Relaxed structures from a DFT study of the Σ3 (11 11 -4)/(1 1 16)[1-10] asymmetric tilt grain boundary in bcc Mo

They can include metastable forms and reference structures, such as a clean host or a free molecule. Learned potentials proposed many of the starting structures, and made any amorphous part.

One form of the boundary (Mo149), relaxed in r2SCAN:
149
Lattice="4.4559 0 0 -2.2279 17.893 -0.0074 0 8.8858 29.5679" pbc="T T T"
Mo 1.114 8.946 0
Mo 1.114 0.761 0.199
Mo -1.114 10.475 0.389
Mo 3.342 2.286 0.6
Mo 1.114 11.996 0.781
Mo 1.114 3.819 0.99
Mo -1.114 13.523 1.175
Mo 3.342 5.338 1.384
Mo 1.114 15.056 1.565
Mo 1.114 6.863 1.78
Mo -1.114 16.578 1.963
Mo 3.342 8.393 2.168
Mo 1.114 18.101 2.362
Mo 1.114 9.924 2.538
Mo 1.114 1.737 2.755
Mo -1.114 11.443 2.94
Mo 3.342 3.266 3.128
Mo 1.114 12.97 3.33
Mo 1.114 4.786 3.549
Mo -1.114 14.499 3.701
Mo 3.342 6.31 3.927
Mo 1.114 16.015 4.121
Mo 1.114 7.821 4.316
Mo -1.114 17.544 4.508
Mo 3.342 9.356 4.696
Mo 1.114 19.043 4.896
Mo 1.114 10.896 5.076
Mo 1.114 2.702 5.302
Mo -1.114 12.388 5.475
Mo 3.342 4.277 5.644
Mo 1.114 13.935 5.884
Mo 1.114 5.738 6.109
Mo -1.114 15.511 6.214
Mo 3.342 7.242 6.534
Mo 1.114 8.896 6.747
Mo 1.114 16.962 6.691
Mo -1.114 18.434 7.105
Mo 3.342 2.36 7.265
Mo 3.342 10.311 7.27
Mo 1.114 11.781 7.697
Mo -1.114 13.605 7.84
Mo 3.342 5.039 8.356
Mo 1.114 7.094 8.42
Mo 1.114 2.806 8.652
Mo -1.114 16.276 8.953
Mo 1.114 18.426 8.95
Mo 1.114 14.055 9.229
Mo 1.114 9.613 9.544
Mo 3.342 11.777 9.529
Mo 3.342 7.363 9.798
Mo 1.114 5.1 9.971
Mo 1.114 20.826 10.191
Mo -1.114 18.595 10.381
Mo 1.114 16.359 10.539
Mo -1.114 14.172 10.767
Mo 1.114 11.939 10.962
Mo 3.342 9.697 11.109
Mo 1.114 7.504 11.355
Mo 3.342 5.284 11.545
Mo -1.114 20.951 11.757
Mo 1.114 18.729 11.969
Mo -1.114 16.507 12.152
Mo 1.114 14.291 12.333
Mo 3.342 12.071 12.553
Mo 1.114 9.845 12.727
Mo 3.342 7.633 12.914
Mo 1.114 5.413 13.099
Mo 1.114 21.083 13.33
Mo -1.114 18.86 13.519
Mo 1.114 16.644 13.693
Mo -1.114 14.43 13.895
Mo 1.114 12.204 14.1
Mo 3.342 9.98 14.265
Mo 1.114 7.768 14.482
Mo 3.342 5.548 14.685
Mo -1.114 21.219 14.887
Mo 1.114 18.999 15.09
Mo -1.114 16.787 15.307
Mo 1.114 14.562 15.471
Mo 3.342 12.336 15.677
Mo 1.114 10.122 15.879
Mo 3.342 7.906 16.052
Mo 1.114 5.683 16.242
Mo 1.114 21.354 16.473
Mo -1.114 19.133 16.657
Mo 1.114 16.922 16.844
Mo -1.114 14.696 17.019
Mo 1.114 12.476 17.238
Mo 3.342 10.259 17.419
Mo 1.114 8.038 17.603
Mo 3.342 5.816 17.815
Mo -1.114 21.482 18.027
Mo 1.114 19.262 18.216
Mo -1.114 17.07 18.462
Mo 1.114 14.828 18.61
Mo 3.342 12.594 18.805
Mo 1.114 10.408 19.033
Mo 3.342 8.171 19.19
Mo 1.114 5.941 19.38
Mo 1.114 21.667 19.601
Mo -1.114 19.404 19.774
Mo -1.114 14.99 20.042
Mo 1.114 17.154 20.027
Mo 1.114 12.711 20.342
Mo 1.114 8.34 20.621
Mo 3.342 10.49 20.619
Mo 1.114 23.961 20.919
Mo 1.114 19.673 21.152
Mo -1.114 21.728 21.216
Mo 3.342 13.161 21.732
Mo 1.114 14.985 21.875
Mo -1.114 16.455 22.301
Mo -1.114 24.407 22.307
Mo 3.342 8.332 22.467
Mo 1.114 17.87 22.824
Mo 1.114 9.805 22.881
Mo -1.114 19.525 23.038
Mo 3.342 11.256 23.357
Mo 1.114 21.029 23.462
Mo 1.114 12.832 23.688
Mo -1.114 22.489 23.927
Mo 3.342 14.378 24.096
Mo 1.114 24.065 24.27
Mo 1.114 15.871 24.496
Mo 1.114 7.723 24.676
Mo -1.114 17.41 24.876
Mo 3.342 9.222 25.064
Mo 1.114 18.946 25.256
Mo 1.114 10.752 25.45
Mo -1.114 20.457 25.645
Mo 3.342 12.267 25.871
Mo 1.114 21.98 26.023
Mo 1.114 13.797 26.242
Mo -1.114 23.501 26.444
Mo 3.342 15.324 26.632
Mo 1.114 25.03 26.816
Mo 1.114 16.843 27.034
Mo 1.114 8.666 27.209
Mo -1.114 18.373 27.404
Mo 3.342 10.189 27.609
Mo 1.114 19.903 27.791
Mo 1.114 11.71 28.006
Mo -1.114 21.429 28.188
Mo 3.342 13.243 28.396
Mo 1.114 22.948 28.581
Mo 1.114 14.77 28.791
Mo -1.114 24.481 28.972
Mo 3.342 16.292 29.182
Mo 1.114 26.005 29.373

One form of the boundary (Mo148), relaxed in r2SCAN:
148
Lattice="4.4559 0 0 -2.2279 17.893 -0.0036 2.2279 -4.8274 29.3952" pbc="T T T"
Mo 2.228 0 0
Mo 0 9.708 0.171
Mo 0 1.526 0.434
Mo 2.228 11.236 0.525
Mo 2.228 3.054 0.871
Mo 0 12.766 0.881
Mo 0 4.58 1.27
Mo 2.228 14.285 1.29
Mo 2.228 6.093 1.667
Mo 0 15.82 1.698
Mo 0 7.615 2.035
Mo 2.228 17.343 2.105
Mo 2.228 9.145 2.356
Mo 2.228 0.98 2.564
Mo 0 10.68 2.675
Mo 0 2.493 3.027
Mo 2.228 12.213 3.046
Mo 0 13.756 3.427
Mo 2.228 4.003 3.454
Mo 2.228 15.234 3.809
Mo 0 5.506 3.852
Mo 2.228 7.028 4.228
Mo 0 16.81 4.234
Mo 0 8.583 4.524
Mo 4.456 0.448 4.636
Mo 2.228 10.122 4.883
Mo 0 11.792 5.09
Mo 2.228 1.858 5.309
Mo 0 3.401 5.57
Mo 2.228 13.195 5.641
Mo 2.228 4.864 6.05
Mo 0 14.687 6.023
Mo 2.228 16.412 6.148
Mo 0 6.341 6.428
Mo 2.228 8.005 6.692
Mo 0 10.04 6.779
Mo 4.456 1.386 7.242
Mo 2.228 -0.795 7.447
Mo 0 12.6 7.878
Mo 2.228 14.727 7.882
Mo 2.228 10.408 8.155
Mo 0 3.871 8.381
Mo 2.228 6.026 8.45
Mo 0 8.19 8.413
Mo 2.228 1.596 8.658
Mo 4.456 -0.66 8.989
Mo 0 14.979 9.262
Mo 2.228 12.722 9.46
Mo 0 10.552 9.713
Mo 2.228 8.338 9.874
Mo 2.228 3.907 10.028
Mo 0 6.107 9.97
Mo 4.456 1.716 10.284
Mo 2.228 -0.513 10.533
Mo 2.228 15.144 10.835
Mo 0 12.908 11.045
Mo 2.228 10.697 11.258
Mo 0 8.472 11.449
Mo 2.228 6.241 11.558
Mo 4.456 4.035 11.655
Mo 2.228 1.835 11.829
Mo 4.456 -0.38 12.093
Mo 0 15.276 12.357
Mo 2.228 13.045 12.587
Mo 0 10.831 12.821
Mo 2.228 8.607 12.996
Mo 0 6.383 13.121
Mo 2.228 4.174 13.23
Mo 4.456 1.965 13.438
Mo 2.228 -0.255 13.664
Mo 2.228 15.413 13.928
Mo 0 13.189 14.172
Mo 2.228 10.968 14.397
Mo 0 8.754 14.574
Mo 2.228 6.53 14.697
Mo 4.456 4.306 14.82
Mo 2.228 2.092 14.998
Mo 4.456 -0.13 15.222
Mo 2.228 -2.354 15.466
Mo 2.228 13.315 15.73
Mo 0 11.095 15.956
Mo 2.228 8.886 16.164
Mo 4.456 6.677 16.273
Mo 2.228 4.452 16.398
Mo 4.456 2.228 16.573
Mo 2.228 0.015 16.808
Mo 4.456 -2.217 17.038
Mo 0 13.44 17.301
Mo 2.228 11.224 17.566
Mo 0 9.025 17.739
Mo 2.228 6.818 17.836
Mo 4.456 4.588 17.945
Mo 2.228 2.363 18.136
Mo 4.456 0.151 18.349
Mo 2.228 -2.084 18.559
Mo 2.228 13.572 18.861
Mo 0 11.344 19.111
Mo 4.456 6.953 19.424
Mo 2.228 9.152 19.366
Mo 2.228 4.721 19.52
Mo 4.456 2.508 19.681
Mo 2.228 0.338 19.934
Mo 4.456 -1.919 20.132
Mo 0 13.719 20.405
Mo 2.228 11.463 20.736
Mo 2.228 7.033 20.944
Mo 4.456 4.869 20.981
Mo 4.456 9.189 21.013
Mo 2.228 2.652 21.24
Mo 2.228 -1.667 21.512
Mo 4.456 0.459 21.516
Mo 2.228 13.855 21.947
Mo 0 11.673 22.152
Mo 4.456 3.02 22.615
Mo 2.228 5.054 22.702
Mo 4.456 6.719 22.966
Mo 2.228 -3.353 23.246
Mo 2.228 8.196 23.344
Mo 4.456 -1.628 23.371
Mo 2.228 -0.136 23.753
Mo 4.456 9.659 23.824
Mo 2.228 11.201 24.085
Mo 4.456 1.268 24.305
Mo 2.228 2.938 24.512
Mo 0 12.611 24.758
Mo 4.456 4.476 24.871
Mo 4.456 -3.751 25.16
Mo 2.228 6.031 25.166
Mo 4.456 7.554 25.542
Mo 2.228 -2.174 25.585
Mo 2.228 9.056 25.94
Mo 4.456 -0.697 25.968
Mo 2.228 0.847 26.348
Mo 4.456 10.567 26.368
Mo 4.456 2.379 26.719
Mo 2.228 12.079 26.83
Mo 2.228 3.914 27.038
Mo 2.228 -4.283 27.289
Mo 4.456 5.444 27.359
Mo 4.456 -2.76 27.696
Mo 2.228 6.966 27.727
Mo 2.228 -1.225 28.104
Mo 4.456 8.48 28.124
Mo 4.456 0.294 28.513
Mo 2.228 10.006 28.523
Mo 2.228 1.823 28.87
Mo 4.456 11.534 28.96
Mo 4.456 3.352 29.223

One form of the boundary (Mo144), relaxed in r2SCAN:
144
Lattice="4.4559 0 0 -2.2279 17.893 -0.0108 2.2279 0.0767 28.6116" pbc="T T T"
Mo 1.114 8.946 0
Mo 1.114 0.766 0.218
Mo -1.114 10.474 0.35
Mo 3.342 2.282 0.652
Mo 1.114 12.002 0.712
Mo 1.114 3.8 1.071
Mo -1.114 13.538 1.094
Mo 3.342 5.329 1.466
Mo 1.114 15.064 1.49
Mo 1.114 6.859 1.822
Mo -1.114 16.594 1.928
Mo 3.342 8.382 2.183
Mo 3.342 0.222 2.362
Mo 1.114 9.903 2.532
Mo 1.114 1.728 2.823
Mo -1.114 11.449 2.858
Mo 3.342 3.247 3.226
Mo 1.114 12.977 3.207
Mo 1.114 4.75 3.629
Mo -1.114 14.528 3.623
Mo 3.342 6.293 4.002
Mo 1.114 16.04 4.038
Mo 1.114 7.809 4.36
Mo -1.114 17.537 4.549
Mo 3.342 9.342 4.723
Mo 3.342 1.176 4.934
Mo 1.114 10.877 4.98
Mo -1.114 12.459 5.342
Mo 1.114 2.644 5.397
Mo 1.114 14.068 5.666
Mo 3.342 4.138 5.846
Mo 1.114 5.773 6.082
Mo -1.114 15.424 6.269
Mo 3.342 7.237 6.578
Mo 1.114 17.074 6.57
Mo 1.114 8.748 6.942
Mo 3.342 10.412 7.148
Mo 1.114 12.246 7.224
Mo 3.342 1.828 7.681
Mo 1.114 3.889 7.747
Mo -1.114 17.462 8.013
Mo 1.114 15.118 8.265
Mo 3.342 12.909 8.513
Mo 1.114 6.369 8.871
Mo 3.342 8.492 8.929
Mo 1.114 10.608 8.947
Mo 3.342 4.098 9.141
Mo 1.114 1.845 9.319
Mo 1.114 17.539 9.548
Mo -1.114 15.313 9.734
Mo 1.114 13.086 10.079
Mo 3.342 10.848 10.321
Mo 1.114 8.579 10.442
Mo 3.342 6.388 10.48
Mo 1.114 4.196 10.718
Mo 3.342 1.987 10.896
Mo -1.114 17.665 11.134
Mo 1.114 15.454 11.373
Mo 3.342 13.239 11.615
Mo 1.114 11.006 11.883
Mo 3.342 8.747 11.998
Mo 1.114 6.52 12.103
Mo 3.342 4.313 12.278
Mo 1.114 2.103 12.484
Mo 1.114 17.791 12.723
Mo 3.342 15.584 12.929
Mo 1.114 13.38 13.193
Mo 3.342 11.152 13.39
Mo 1.114 8.899 13.528
Mo 3.342 6.66 13.636
Mo 1.114 4.441 13.862
Mo 3.342 2.228 14.068
Mo 3.342 17.923 14.295
Mo 1.114 15.724 14.544
Mo 3.342 13.512 14.749
Mo 1.114 11.292 14.976
Mo 3.342 9.054 15.084
Mo 1.114 6.8 15.222
Mo 3.342 4.572 15.418
Mo 1.114 2.368 15.682
Mo 3.342 0.162 15.888
Mo 3.342 15.85 16.127
Mo 1.114 13.64 16.334
Mo 3.342 11.433 16.509
Mo 1.114 9.205 16.614
Mo 3.342 6.946 16.729
Mo 1.114 4.714 16.996
Mo 3.342 2.498 17.238
Mo 5.57 0.287 17.477
Mo 1.114 15.965 17.715
Mo 3.342 13.757 17.893
Mo 1.114 11.564 18.132
Mo 3.342 9.373 18.17
Mo 1.114 7.104 18.29
Mo 3.342 4.866 18.532
Mo 5.57 2.639 18.877
Mo 3.342 0.413 19.063
Mo 3.342 16.108 19.293
Mo 1.114 13.854 19.471
Mo 3.342 7.344 19.665
Mo 1.114 9.461 19.683
Mo 3.342 11.584 19.74
Mo 1.114 5.043 20.098
Mo 3.342 2.834 20.347
Mo 5.57 0.491 20.599
Mo 3.342 14.063 20.865
Mo 1.114 16.125 20.93
Mo 3.342 5.707 21.388
Mo 1.114 7.54 21.464
Mo 3.342 9.205 21.67
Mo 3.342 0.878 22.041
Mo 1.114 10.715 22.034
Mo 5.57 2.529 22.342
Mo 3.342 12.179 22.53
Mo 1.114 13.814 22.766
Mo 3.342 3.884 22.946
Mo 3.342 15.308 23.215
Mo 5.57 5.493 23.27
Mo 3.342 7.075 23.632
Mo 1.114 16.777 23.678
Mo 1.114 8.61 23.889
Mo 5.57 0.415 24.062
Mo 3.342 10.143 24.251
Mo 3.342 1.912 24.574
Mo 1.114 11.66 24.61
Mo 5.57 3.424 24.989
Mo 3.342 13.202 24.982
Mo 3.342 4.976 25.405
Mo 1.114 14.705 25.385
Mo 5.57 6.503 25.753
Mo 3.342 16.225 25.788
Mo 3.342 8.049 26.08
Mo 1.114 17.73 26.25
Mo 1.114 9.57 26.428
Mo 5.57 1.359 26.683
Mo 3.342 11.093 26.79
Mo 3.342 2.888 27.122
Mo 1.114 12.623 27.146
Mo 5.57 4.414 27.518
Mo 3.342 14.153 27.541
Mo 3.342 5.95 27.9
Mo 1.114 15.67 27.96
Mo 5.57 7.479 28.262
Mo 3.342 17.187 28.394
